Relaxed point defects in Cs2MoO4 (Pnma)

Each is one defect in a periodic cell, named by the atoms that it adds and removes. Nearby atoms may have rearranged, and its site needn't be the most stable one. Unless it was free, the lattice is the bulk crystal's, which may come from another functional.

One interstitial H atom (Cs16HMo8O32, charge +1), loosely relaxed in r2SCAN:
57
Lattice="8.5436 -6.5367 0 8.5436 6.5367 0 0 0 11.6359" pbc="T T T"
O 10.227 -1.67 0.662
O 10.254 4.871 0.704
O 4.365 1.625 0.82
Cs 9.956 -4.934 0.916
Mo 6.125 1.611 0.909
Cs 9.994 1.629 0.883
O 12.975 1.636 0.944
Mo 14.739 1.642 0.976
O 6.763 -3.435 1.801
O 6.674 0.163 1.768
O 6.69 3.06 1.753
O 15.318 0.215 1.852
Cs 12.857 -1.616 2.322
Cs 4.268 -1.648 2.401
Cs 8.585 -1.506 3.277
Cs 8.553 4.707 3.353
O 2.04 0.296 3.907
O 11.287 -3.496 4.133
O 11.116 0.124 4.091
O 11.053 3.028 4.09
O 8.698 1.51 4.837
Cs 14.185 1.533 4.766
Cs 5.765 1.704 4.833
Mo 10.472 -4.823 4.913
Mo 10.463 1.562 4.888
O 14.567 -1.613 5.048
O 8.706 -4.335 5.193
O 5.821 -1.437 5.162
H 8.535 -3.35 5.768
O 8.349 -2.234 6.408
O 2.714 1.408 6.449
O 11.031 1.567 6.568
Mo 6.611 -1.752 6.7
Mo 6.603 4.938 6.723
Cs 2.772 -1.761 6.796
O 8.369 4.994 6.755
Cs 11.402 -1.566 6.873
O 5.798 -3.092 7.48
O 14.498 -0.156 7.518
O 6.022 3.477 7.536
O 6.495 -0.333 7.719
Cs 8.459 -5.034 8.348
Cs 8.515 1.797 8.268
Cs 4.271 1.572 9.206
Cs 12.763 1.577 9.295
O 10.353 -3.122 9.789
O 10.276 -0.237 9.793
O 10.413 3.457 9.84
O 1.797 -0.183 9.867
Mo 10.884 -1.666 10.646
Mo 2.394 -1.625 10.702
Cs 7.111 -1.612 10.69
O 12.646 -1.607 10.687
Cs 7.079 4.886 10.727
O 4.154 -1.576 10.775
O 6.82 1.609 10.912
O 6.844 -4.937 10.958

One interstitial H atom (Cs16HMo8O32, charge -1), loosely relaxed in r2SCAN:
57
Lattice="8.5436 -6.5367 0 8.5436 6.5367 0 0 0 11.6359" pbc="T T T"
O 10.303 -1.609 0.769
Mo 6.192 1.611 0.85
O 10.375 4.896 0.827
O 4.43 1.593 0.903
O 12.96 1.628 0.903
Mo 14.724 1.592 0.895
Cs 10.005 1.655 1.019
Cs 9.987 -4.92 1.156
O 15.297 0.088 1.623
O 6.836 0.164 1.64
O 6.804 3.062 1.659
O 6.82 -3.553 1.789
Cs 4.424 -1.637 2.461
Cs 12.9 -1.648 2.452
Cs 8.699 -1.588 3.402
Cs 8.655 4.754 3.411
O 11.057 -3.529 3.985
O 11.172 3.032 4.021
O 8.853 -5.58 4.227
O 11.108 0.136 4.161
O 2.935 0.269 4.247
Cs 5.645 1.648 4.792
O 8.766 1.679 4.818
Cs 14.715 1.763 4.84
Mo 10.402 -4.943 4.859
Mo 10.53 1.637 4.903
O 14.582 -1.667 5.056
O 6.253 -1.627 5.099
H 9.068 -3.583 5.618
O 2.342 1.503 6.591
O 11.054 1.715 6.594
Mo 6.583 4.893 6.742
Cs 11.127 -1.784 6.778
Cs 2.808 -1.542 6.766
Mo 6.597 -1.473 6.834
O 8.342 4.778 6.817
O 8.278 -1.064 7.175
O 5.609 -0.142 7.447
O 14.605 -0.143 7.526
O 5.894 3.498 7.589
O 6.132 -2.969 7.662
Cs 8.455 1.756 8.208
Cs 8.488 -4.909 8.276
Cs 4.094 1.696 9.24
Cs 12.754 1.696 9.16
O 10.239 -2.95 9.852
O 1.742 -0.172 9.99
O 10.379 -0.067 9.988
O 10.29 3.472 9.976
Cs 7.143 -1.672 10.637
Cs 7.101 4.904 10.615
O 12.677 -1.67 10.735
O 4.147 -1.625 10.714
Mo 10.914 -1.575 10.74
Mo 2.383 -1.621 10.777
O 6.755 1.631 10.803
O 6.776 -4.872 10.861

One interstitial H atom (Cs16HMo8O32, atomic moments summing to 0.8 μB), loosely relaxed in r2SCAN:
57
Lattice="8.5436 -6.5367 0 8.5436 6.5367 0 0 0 11.6359" pbc="T T T"
O 10.203 -1.693 0.642
O 10.27 4.795 0.737
O 4.416 1.627 0.851
Mo 6.178 1.643 0.883
Cs 9.987 1.597 0.936
O 12.952 1.588 0.91
Cs 10.008 -4.922 1.003
Mo 14.715 1.632 0.97
O 6.775 0.178 1.679
O 6.701 -3.458 1.84
O 15.327 0.189 1.795
O 6.746 3.077 1.751
Cs 12.834 -1.662 2.36
Cs 4.29 -1.597 2.426
Cs 8.581 -1.594 3.313
Cs 8.596 4.794 3.405
O 10.994 -3.514 3.882
O 2.373 0.138 4.005
O 11.022 0.147 3.987
O 11.075 3.036 4.093
Cs 14.217 1.598 4.825
Cs 5.676 1.657 4.827
Mo 10.449 -4.902 4.879
O 8.694 1.6 4.9
Mo 10.459 1.572 4.873
O 14.528 -1.552 5.083
O 5.892 -1.496 5.13
O 8.604 -4.29 5.273
H 8.576 -3.41 5.753
O 8.391 -1.958 6.538
O 11.103 1.5 6.525
O 2.554 1.471 6.552
Cs 2.806 -1.653 6.712
Mo 6.634 -1.681 6.726
Cs 11.381 -1.711 6.749
O 8.368 4.801 6.735
Mo 6.605 4.889 6.744
O 5.925 -3.091 7.512
O 5.941 3.436 7.505
O 14.623 -0.209 7.63
O 6.312 -0.241 7.691
Cs 8.52 1.739 8.208
Cs 8.497 -4.957 8.33
Cs 4.218 1.535 9.187
Cs 12.771 1.587 9.238
O 10.399 -3.087 9.756
O 10.275 -0.202 9.82
O 1.715 -0.222 9.933
O 10.392 3.422 9.853
Mo 10.899 -1.64 10.643
Mo 2.37 -1.664 10.721
O 4.133 -1.574 10.747
Cs 7.103 -1.622 10.683
O 12.66 -1.558 10.729
Cs 7.098 4.931 10.695
O 6.827 1.69 10.868
O 6.835 -4.864 10.958
